Relaxed structures: Im-3m K(100) on Pnma HfSi(210)

2 cells of K(100) on 1 of HfSi(210), with [001] along [001]; the film is strained by −1.6% and −4.1% in the plane and +5.0% along its normal. The learned potential PET-MAD placed the film on the substrate, for up to three pairs of terminations. DFT then relaxed up to 6 Å on each side of the interface, with the rest of the substrate held and the rest of the film rigid, and the same atoms of each slab alone.

The interface (Hf20K10Si20), relaxed in r2SCAN+rVV10:
50
Lattice="5.2181 0 0 0 10.1757 0 0 0 38.4" pbc="T T F"
Si 0.746 1.975 7.069
Si 1.861 7.062 7.069
Hf 1.977 4.423 7.487
Hf 0.631 9.511 7.483
Si 4.539 3.779 7.813
Si 3.287 8.866 7.811
Hf 3.273 1.397 7.949
Hf 4.551 6.487 7.95
Si 0.672 4.719 9.747
Si 1.933 9.806 9.746
Hf 0.642 2.029 9.871
Hf 1.966 7.115 9.873
Hf 3.24 4.082 10.389
Hf 4.585 9.172 10.387
Si 3.332 1.397 10.588
Si 4.494 6.486 10.589
Si 1.883 2.333 12.26
Si 0.726 7.421 12.26
Hf 0.654 4.73 12.421
Hf 1.955 9.818 12.421
Hf 4.564 1.721 12.931
Hf 3.263 6.809 12.931
Si 3.335 4.119 13.092
Si 4.492 9.207 13.092
Si 1.878 5.087 14.768
Si 0.731 10.175 14.768
Hf 1.979 2.396 14.965
Hf 0.63 7.483 14.964
Hf 4.566 4.481 15.495
Hf 3.261 9.569 15.495
Si 4.55 1.788 15.611
Si 3.277 6.876 15.611
Hf 0.675 0.065 17.412
Hf 1.934 5.152 17.411
Si 0.686 2.762 17.487
Si 1.923 7.85 17.488
Hf 3.257 2.101 17.844
Hf 4.57 7.189 17.844
Si 4.444 4.56 18.369
Si 3.383 9.648 18.369
K 0.912 2.175 20.636
K 1.698 7.253 20.635
K 3.936 4.681 22.927
K 3.888 9.77 22.917
K 1.302 2.124 25.799
K 1.302 7.212 25.799
K 3.918 4.661 28.542
K 3.918 9.749 28.542
K 1.324 2.116 31.412
K 1.324 7.204 31.412

The strained slab of Im-3m K(100) alone (K10), relaxed in r2SCAN+rVV10:
10
Lattice="5.2181 0 0 0 10.1757 0 0 0 25.6" pbc="T T F"
K 1.319 2.108 7.186
K 1.319 7.196 7.186
K 3.913 4.653 10.057
K 3.913 9.741 10.057
K 1.297 2.115 12.802
K 1.297 7.203 12.802
K 3.913 4.653 15.544
K 3.913 9.741 15.544
K 1.319 2.108 18.415
K 1.319 7.196 18.415
